Relaxed surfaces of Mg9Bi2Te6 (C2)

Miller indices refer to the conventional cell with roughly a = 15.6 Å, b = 9.5 Å, c = 11.2 Å, beta = 135.9°. A slab's termination, or an adsorbate's site, needn't be the most stable one. Unless it was free, the lattice is the bulk crystal's, which may come from another functional.

A (001) slab (4 Bi, 18 Mg and 12 Te atoms), relaxed in r2SCAN+rVV10:
34
Lattice="9.096 0 0 -4.2011 8.0677 0 0 0 27.6166" pbc="T T F"
Te 5.237 5.214 7.218
Mg 0.335 2.996 7.563
Te 2.577 1.456 7.775
Mg 3.191 6.752 8.056
Te 0.661 5.613 8.225
Bi 7.294 1.441 8.449
Mg -1.922 6.738 8.482
Mg 4.782 2.951 8.76
Mg 0.712 1.044 9.976
Mg 0.258 5.614 11.053
Mg 6.868 1.714 11.312
Bi -2.227 6.965 11.385
Te 4.505 3.129 11.594
Te 0.187 2.985 12.149
Te 2.302 7.138 12.213
Mg 2.649 1.344 12.635
Mg 4.694 5.716 12.604
Mg 0.261 2.887 15.012
Mg 2.222 7.121 14.982
Te 2.627 1.422 15.403
Te 4.815 5.696 15.467
Te 7.15 1.524 16.023
Bi 0.364 5.393 16.231
Mg 4.803 2.967 16.305
Mg -1.982 6.973 16.563
Mg 2.851 5.265 17.64
Mg 6.863 1.687 18.856
Mg 0.022 5.558 19.134
Bi 4.364 3.219 19.167
Te -2.169 7.33 19.391
Mg 1.874 2.033 19.561
Te 2.356 7.109 19.842
Mg 4.756 5.832 20.054
Te -0.435 3.137 20.399

A (11-1) slab (4 Bi, 18 Mg and 12 Te atoms), relaxed in r2SCAN+rVV10 with the first 13 atoms held:
34
Lattice="9.096 0 0 -2.6411 8.6952 0 0 0 28.8039" pbc="T T F"
Mg 8.482 0.456 11.788
Bi 1.853 1.905 12.142
Te 6.508 2.653 12.362
Te -0.097 6.197 12.502
Bi 4.403 6.938 12.949
Mg 6.582 5.288 13.577
Mg 6.574 0.69 14.433
Mg 1.937 6.558 14.371
Mg 2.003 1.826 14.942
Te 4.18 0.293 15.766
Te 8.768 0.853 16.144
Te 2.128 4.423 16.232
Te 6.842 5.013 16.338
Te -0.482 3.96 8.428
Mg 1.511 5.744 8.615
Mg 6.496 5.587 8.714
Te 3.98 4.468 8.858
Te 1.847 8.457 8.949
Te 6.313 8.274 9.037
Mg 3.973 7.065 10.198
Mg -0.41 8.219 10.611
Mg 4.236 2.284 10.666
Mg -0.097 3.731 11.207
Mg -0.27 3.359 17.478
Mg 4.508 4.636 17.794
Mg 6.456 7.32 17.854
Mg 1.998 8.59 18.445
Mg 1.515 5.512 19.246
Mg 7.333 1.173 19.609
Te 4.821 2.496 19.594
Te -0.425 7.572 19.551
Bi 4.127 6.955 19.661
Mg 2.209 1.621 19.955
Bi 0.009 3.294 20.373

A (20-1) slab (4 Bi, 18 Mg and 12 Te atoms), relaxed in r2SCAN+rVV10 with the first 16 atoms held:
34
Lattice="9.0874 0 0 -4.1879 8.0649 0 0 0 27.7522" pbc="T T F"
Mg 5.553 4.55 11.163
Te -1.035 3.088 11.364
Mg 3.185 0.571 11.555
Te 1.345 7.203 11.601
Bi 3.34 3.267 12.315
Te -3.195 7.092 12.255
Mg 7.72 0.551 12.592
Mg 0.863 4.71 12.749
Mg -3.437 7.322 15.003
Mg 2.988 3.426 15.16
Bi 7.416 0.791 15.437
Te 0.547 4.818 15.497
Te 2.742 0.834 16.151
Mg 0.907 7.475 16.197
Te 5.086 4.891 16.388
Mg -1.552 3.345 16.589
Te 7.344 0.599 7.451
Bi 0.97 4.613 7.454
Mg 3.383 3.32 7.558
Mg -3.626 7.519 8.188
Te 5.594 4.765 8.322
Mg -1.226 3.114 8.404
Te 2.978 0.729 8.625
Mg 1.252 7.119 8.767
Mg 1.573 3.366 10.009
Mg 4.131 7.333 17.743
Mg 2.71 0.713 18.985
Te 1.143 7.365 19.127
Mg 5.197 4.732 19.348
Te -1.381 3.481 19.43
Mg 1.125 4.633 19.564
Mg 7.443 0.853 20.194
Te 3.203 3.114 20.301
Bi -3.572 7.373 20.298

A (010) slab (6 Bi, 27 Mg and 18 Te atoms), relaxed in r2SCAN+rVV10 with the first 17 atoms held:
51
Lattice="10.8292 0 0 -0.0143 11.1497 0 0 0 26.3695" pbc="T T F"
Mg 2.748 4.519 11.948
Mg 8.067 6.631 11.948
Mg 2.97 0.814 12.036
Te 0.587 2.58 11.997
Te 4.918 2.756 12.031
Te 5.897 8.393 12.031
Te 10.227 8.57 11.997
Mg 7.845 10.336 12.036
Mg 0 0 13.429
Te 8.134 5.132 14.297
Te 2.681 6.018 14.297
Bi 8.195 0.624 14.421
Mg 6.421 2.881 14.374
Mg 9.88 2.984 14.368
Mg 0.935 8.165 14.368
Mg 4.394 8.269 14.374
Bi 2.619 10.525 14.421
Te 0.347 2.728 7.104
Te 10.468 8.422 7.104
Te 4.749 3.08 7.192
Te 6.065 8.07 7.192
Mg 2.614 1.401 7.735
Mg 2.302 4.52 7.719
Mg 8.513 6.63 7.719
Mg 8.201 9.748 7.735
Mg 5.407 5.575 8.627
Te 8.049 0.541 9.585
Mg 6.192 2.604 9.587
Mg 9.918 2.704 9.59
Mg 0.897 8.446 9.59
Mg 4.623 8.545 9.587
Te 2.766 10.609 9.585
Bi 8.013 4.856 9.753
Bi 2.802 6.293 9.753
Te 4.691 3.025 16.571
Te 6.124 8.124 16.571
Te 0.58 2.952 16.691
Te 10.234 8.197 16.691
Mg 2.632 0.999 16.751
Mg 8.182 10.151 16.751
Mg 2.443 5.029 16.931
Mg 8.372 6.121 16.931
Mg 5.407 5.575 18.176
Mg 9.431 2.69 18.562
Mg 1.384 8.46 18.562
Mg 6.438 2.506 18.663
Mg 4.377 8.644 18.663
Te 8.057 0.353 19.137
Te 2.758 10.797 19.137
Bi 7.86 4.898 19.462
Bi 2.955 6.252 19.462
